Relaxed point defects in Ba3Al2P4 (C2/c)

Each is one defect in a periodic cell, named by the atoms that it adds and removes. Nearby atoms may have rearranged, and its site needn't be the most stable one. Unless it was free, the lattice is the bulk crystal's, which may come from another functional.

One interstitial H atom (Al12Ba18HP24, charge +1), loosely relaxed in r2SCAN+rVV10:
55
Lattice="0 10.4763 0 -7.1816 5.2381 7.1895 13.2099 0 6.5803" pbc="T T T"
Ba -0.181 1.02 1.741
P 4.323 4.474 2.69
P -2.532 9.742 2.808
Ba 5.026 1.345 2.919
Ba -1.966 6.562 2.919
Al 2.688 9.099 2.877
H 2.359 1.573 3.22
P 4.97 8.502 3.156
P -1.848 3.256 3.377
P 1.461 7.188 3.617
Ba 1.452 3.979 3.936
Al 3.781 6.506 3.853
Al -3.051 11.748 4.05
P 2.049 11.062 4.221
Ba 6.546 4.218 5.04
Ba -0.448 9.326 5.204
P 10.913 0.745 5.903
Ba 11.51 3.869 6.07
P 4.169 5.987 6.148
Al 9.247 6.524 6.196
P 11.556 7.207 6.355
Ba 4.761 9.109 6.377
P -2.696 11.165 6.352
Ba -2.109 3.872 6.548
Al 2.477 11.835 6.521
P 4.775 12.448 6.632
Al -4.36 6.522 6.695
P -2.053 7.166 6.924
P 8.064 8.515 6.886
P 1.268 3.318 7.12
Al 10.362 9.193 7.065
Al 3.598 3.984 7.316
Ba 8.119 11.839 7.275
P 8.734 4.529 7.445
Ba 1.327 6.619 7.401
P -5.558 8.504 7.408
P 1.858 9.771 7.523
Al -3.244 9.17 7.589
Ba -5.533 11.836 7.587
P -4.953 14.985 7.849
Ba 6.364 6.29 8.553
Ba -0.496 11.501 8.721
P 3.957 4.531 9.607
Al 9.061 3.949 9.765
Al 2.269 9.217 9.859
Ba 4.552 11.867 9.871
P 4.567 8.539 10.068
P 7.866 12.448 10.45
P 1.088 7.227 10.567
Al 3.386 6.546 10.773
Ba 7.917 9.109 10.781
Ba 1.156 14.363 10.893
P 8.522 5.968 10.962
P 1.706 11.203 11.076
Ba 6.107 14.708 11.991

One interstitial H atom (Al12Ba18HP24, charge -1), loosely relaxed in r2SCAN+rVV10:
55
Lattice="0 10.4763 0 -7.1816 5.2381 7.1895 13.2099 0 6.5803" pbc="T T T"
H -0.142 5.144 1.721
Ba -0.14 0.914 1.759
P 4.294 4.54 2.654
P -2.559 9.696 2.82
Ba 4.855 1.387 2.874
Ba -1.889 6.545 2.921
Al 2.634 9.208 2.966
P 4.941 8.546 3.147
P -1.944 3.148 3.331
Ba 1.337 3.923 3.638
P 1.469 7.264 3.742
Al 3.751 6.544 3.87
Al -3.135 11.697 4.027
P 2.037 11.228 4.124
Ba 6.465 4.206 5.014
Ba -0.36 9.442 5.218
P 10.897 0.767 5.939
P 4.187 6.012 6.164
Al 9.164 6.555 6.179
P 11.452 7.273 6.296
Ba 4.669 9.158 6.318
P -2.769 11.15 6.334
Ba 11.589 3.921 6.37
Al 2.405 11.812 6.404
Ba -2.129 3.851 6.457
P 4.725 12.454 6.649
Al -4.33 6.46 6.65
P -2.027 7.16 6.881
P 7.978 8.563 6.876
P 1.226 3.343 7.021
Al 10.29 9.222 7.07
Ba 8.065 11.872 7.214
Al 3.546 3.992 7.295
P -5.524 8.391 7.347
P 8.637 4.554 7.42
Ba 1.305 6.624 7.368
Al -3.255 9.148 7.553
P 1.849 9.792 7.622
Ba -5.607 11.801 7.702
P -4.934 14.935 7.83
Ba 6.3 6.35 8.569
Ba -0.539 11.557 8.7
P 3.901 4.565 9.605
Al 9.006 3.915 9.715
Al 2.222 9.228 9.932
Ba 4.445 11.854 9.865
P 4.536 8.58 10.233
P 7.776 12.409 10.391
P 1.033 7.223 10.581
Al 3.343 6.578 10.843
Ba 7.889 9.087 10.794
P 8.527 5.925 10.921
Ba 1.1 14.401 10.884
P 1.586 11.243 11.076
Ba 6.079 14.712 11.981
